Relaxed structures: P63mc BeO(10-10) on I4/mmm Ba2ZrO4(001)

3 cells of BeO(10-10) on 2 of Ba2ZrO4(001), with [0001] along [010]; the film is strained by +3.7% and −4.2% in the plane and −0.1% along its normal. The learned potential PET-MAD placed the film on the substrate, for up to three pairs of terminations. DFT then relaxed up to 6 Å on each side of the interface, with the rest of the substrate held and the rest of the film rigid, and the same atoms of each slab alone.

The interface (12 Ba, 42 Be, 66 O and 6 Zr atoms), relaxed in r2SCAN+rVV10:
126
Lattice="4.1816 0 0 0 8.3632 0 0 0 48" pbc="T T F"
O 4.17 0.004 6.914
O 4.17 4.186 6.914
Ba 2.094 2.093 7.032
Ba 2.094 6.275 7.032
Zr 4.179 0.002 8.978
O 4.175 2.093 8.984
O 2.086 4.179 8.981
Zr 4.179 4.184 8.978
O 4.175 6.275 8.984
O 2.086 8.36 8.981
Ba 2.088 2.091 10.986
Ba 2.088 6.273 10.986
O 4.176 0.008 11.128
O 4.176 4.19 11.128
O 2.091 2.091 13.591
O 2.091 6.272 13.591
Ba 0 0 13.727
Ba 0 4.182 13.727
O 2.091 0 15.71
O 0 2.091 15.71
Zr 2.091 2.091 15.71
O 2.091 4.182 15.71
O 0 6.272 15.71
Zr 2.091 6.272 15.71
Ba 0 0 17.692
Ba 0 4.182 17.692
O 2.091 2.091 17.828
O 2.091 6.272 17.828
O 0.011 0.046 20.317
O 0.011 4.128 20.316
Ba 2.085 2.087 20.438
Ba 2.077 6.27 20.433
O 4.156 6.268 22.29
O 2.086 0.021 22.381
O 2.086 4.153 22.38
Zr 4.17 4.195 22.425
Zr 4.17 8.342 22.426
O 4.132 2.087 22.512
Ba 2.009 2.088 24.281
Ba 2.069 6.268 24.332
O 0.089 4.371 24.564
O 0.089 8.163 24.564
Be 4.067 4.736 26.233
Be 4.067 7.797 26.233
O 2.517 4.854 26.504
O 2.518 7.677 26.504
O 2.568 2.084 26.647
Be 4.037 2.084 26.922
O 0.431 6.266 26.988
Be 2.054 0.634 27.249
O 0.449 0.696 27.21
O 0.449 3.473 27.209
Be 2.054 3.534 27.249
Be 2.043 6.266 27.199
Be 4.131 6.266 28.644
Be 4.134 0.642 28.809
O 2.531 0.675 28.828
O 2.531 3.494 28.828
Be 4.134 3.527 28.809
O 2.522 6.265 28.771
O 0.435 2.084 29.517
Be 2.051 2.084 29.546
O 0.438 4.899 29.504
Be 2.05 4.891 29.54
O 0.439 7.633 29.504
Be 2.051 7.64 29.539
O 2.527 2.083 31.104
Be 4.136 2.086 31.089
O 2.527 4.87 31.104
Be 4.136 4.873 31.089
O 2.527 7.658 31.104
Be 4.136 7.661 31.089
O 0.436 0.689 31.849
O 0.436 3.477 31.849
O 0.436 6.265 31.849
Be 2.045 0.692 31.862
Be 2.045 3.479 31.862
Be 2.045 6.267 31.862
O 2.527 0.689 33.429
Be 4.136 0.692 33.415
O 2.527 3.477 33.429
Be 4.136 3.479 33.415
O 2.527 6.264 33.429
Be 4.136 6.267 33.415
O 0.436 2.083 34.175
Be 2.045 2.086 34.188
O 0.436 4.871 34.175
Be 2.045 4.873 34.188
O 0.436 7.659 34.175
Be 2.045 7.661 34.188
Be 4.136 2.086 35.741
Be 4.136 4.873 35.741
Be 4.136 7.661 35.741
O 2.527 2.083 35.755
O 2.527 4.87 35.755
O 2.527 7.658 35.755
O 0.436 0.689 36.501
Be 2.045 0.692 36.514
O 0.436 3.477 36.501
Be 2.045 3.479 36.514
O 0.436 6.265 36.501
Be 2.045 6.267 36.514
O 2.531 0.69 38.079
Be 4.147 0.69 38.076
O 2.531 3.478 38.079
Be 4.147 3.478 38.076
O 2.531 6.266 38.079
Be 4.147 6.266 38.076
O 0.44 2.084 38.813
Be 2.038 2.085 38.792
O 0.44 4.872 38.813
Be 2.038 4.872 38.792
O 0.44 7.66 38.813
Be 2.038 7.66 38.792
O 2.532 2.084 40.412
O 2.532 4.872 40.412
O 2.532 7.66 40.412
Be 4.152 2.085 40.478
Be 4.152 4.873 40.478
Be 4.152 7.661 40.478
Be 1.93 0.691 40.885
Be 1.93 3.479 40.885
Be 1.93 6.266 40.885
O 0.452 0.691 41.11
O 0.452 3.479 41.11
O 0.452 6.266 41.11

The strained slab of P63mc BeO(10-10) alone (42 Be and 42 O atoms), relaxed in r2SCAN+rVV10:
84
Lattice="4.1816 0 0 0 8.3632 0 0 0 28" pbc="T T F"
O 2.537 2.083 6.682
O 2.537 4.87 6.681
O 2.537 7.658 6.682
Be 4.013 2.083 6.899
Be 4.013 4.87 6.898
Be 4.013 7.658 6.899
Be 2.054 0.689 7.306
Be 2.054 3.477 7.305
Be 2.054 6.264 7.306
O 0.433 0.689 7.378
O 0.432 3.477 7.378
O 0.432 6.264 7.378
O 2.525 0.689 8.983
Be 4.124 0.689 9.002
O 2.525 3.476 8.983
Be 4.124 3.477 9.002
O 2.525 6.264 8.983
Be 4.124 6.264 9.002
O 0.434 2.083 9.718
Be 2.053 2.082 9.72
O 0.434 4.87 9.718
Be 2.053 4.87 9.72
O 0.434 7.658 9.718
Be 2.053 7.658 9.72
O 2.523 2.081 11.301
Be 4.132 2.084 11.287
O 2.523 4.869 11.301
Be 4.132 4.872 11.287
O 2.523 7.657 11.301
Be 4.132 7.66 11.287
O 0.432 0.688 12.046
O 0.432 3.475 12.046
O 0.432 6.263 12.046
Be 2.041 0.69 12.06
Be 2.041 3.478 12.06
Be 2.041 6.266 12.06
O 2.523 0.687 13.627
Be 4.132 0.69 13.613
O 2.523 3.475 13.627
Be 4.132 3.478 13.613
O 2.523 6.263 13.627
Be 4.132 6.266 13.613
O 0.432 2.082 14.372
Be 2.041 2.084 14.386
O 0.432 4.869 14.372
Be 2.041 4.872 14.386
O 0.432 7.657 14.372
Be 2.041 7.66 14.386
Be 4.132 2.084 15.939
Be 4.132 4.872 15.939
Be 4.132 7.66 15.939
O 2.523 2.081 15.953
O 2.523 4.869 15.953
O 2.523 7.657 15.953
O 0.432 0.688 16.699
Be 2.041 0.69 16.712
O 0.432 3.475 16.699
Be 2.041 3.478 16.712
O 0.432 6.263 16.699
Be 2.041 6.266 16.712
O 2.527 0.689 18.277
Be 4.143 0.689 18.273
O 2.527 3.476 18.277
Be 4.143 3.476 18.273
O 2.527 6.264 18.277
Be 4.143 6.264 18.273
O 0.436 2.083 19.011
Be 2.034 2.083 18.989
O 0.436 4.87 19.011
Be 2.034 4.871 18.989
O 0.436 7.658 19.011
Be 2.034 7.659 18.989
O 2.528 2.083 20.61
O 2.528 4.871 20.61
O 2.528 7.658 20.61
Be 4.148 2.084 20.676
Be 4.148 4.871 20.676
Be 4.148 7.659 20.676
Be 1.926 0.689 21.083
Be 1.926 3.477 21.083
Be 1.926 6.265 21.083
O 0.448 0.689 21.308
O 0.448 3.477 21.308
O 0.448 6.265 21.308
